Relaxed crystal structures

Sc2MgGaSi (Pmc21), relaxed in r2SCAN:
{"group": "Pmc2_1", "cell": {"a": 3.878, "b": 7.041, "c": 7.042}, "sites": [["Sc", "2b", 0.5, 0.9304, 0.675], ["Sc", "2b", 0.5, 0.5793, 0.3214], ["Mg", "2a", 0, 0.7515, -0.0016], ["Si", "2a", 0, 0.1289, 0.8777], ["Ga", "2a", 0, 0.3721, 0.1214]]}

Sc2MgZnSi2 (Immm), relaxed in r2SCAN:
{"group": "Immm", "cell": {"a": 3.849, "b": 3.939, "c": 14.174}, "sites": [["Sc", "4i", 0, 0, 0.3304], ["Mg", "2d", 0.5, 0, 0.5], ["Zn", "2b", 0, 0.5, 0.5], ["Si", "4i", 0, 0, 0.1363]]}

Sc3TiCu2Si3 (Amm2), relaxed in r2SCAN:
{"group": "Amm2", "cell": {"a": 3.933, "b": 11.069, "c": 6.757}, "sites": [["Sc", "2a", 0, 0, 0.575], ["Sc", "4d", 0, 0.2883, 0.7188], ["Ti", "2b", 0.5, 0, 0.2274], ["Cu", "4e", 0.5, 0.1212, 0.8683], ["Si", "2a", 0, 0, -0.0273], ["Si", "4e", 0.5, 0.329, 0.005]]}
